Relaxed crystal structures

Ba2Zn(PO4)2 (P-3m1), relaxed in r2SCAN:
{"group": "P-3m1", "cell": {"a": 5.522, "c": 7.731}, "sites": [["Ba", "2d", "1/3", "2/3", 0.2577], ["Zn", "1a", 0, 0, 0], ["P", "2d", "1/3", "2/3", 0.7827], ["O", "2d", "1/3", "2/3", 0.5857], ["O", "6i", 0.1808, 0.8192, 0.8477]]}

Ba8Ti3Nb4O24 (P-3m1), relaxed in r2SCAN:
{"group": "P-3m1", "cell": {"a": 5.739, "c": 18.795}, "sites": [["Ti", "1a", 0, 0, 0], ["Ti", "2d", "2/3", "1/3", 0.1223], ["Nb", "2d", "1/3", "2/3", 0.2492], ["Nb", "2c", 0, 0, 0.3834], ["Ba", "2d", "1/3", "2/3", 0.0602], ["Ba", "2c", 0, 0, 0.1827], ["Ba", "2d", "2/3", "1/3", 0.3143], ["Ba", "2d", "1/3", "2/3", 0.4555], ["O", "6i", 0.8336, 0.1664, 0.061], ["O", "6i", 0.5016, 0.4984, 0.1823], ["O", "6i", 0.169, 0.831, 0.3041], ["O", "6i", 0.8353, 0.1647, 0.428]]}

Ba5Nb4O15 (P-3m1), no spin, relaxed in r2SCAN:
{"group": "P-3m1", "cell": {"a": 5.811, "c": 11.821}, "sites": [["Ba", "1a", 0, 0, 0], ["Ba", "2d", "2/3", "1/3", 0.2084], ["Ba", "2d", "1/3", "2/3", 0.4292], ["Nb", "2d", "1/3", "2/3", 0.1051], ["Nb", "2c", 0, 0, 0.3169], ["O", "3e", 0.5, 0, 0], ["O", "6i", 0.1696, 0.8304, 0.1918], ["O", "6i", 0.8366, 0.1634, 0.3871]]}
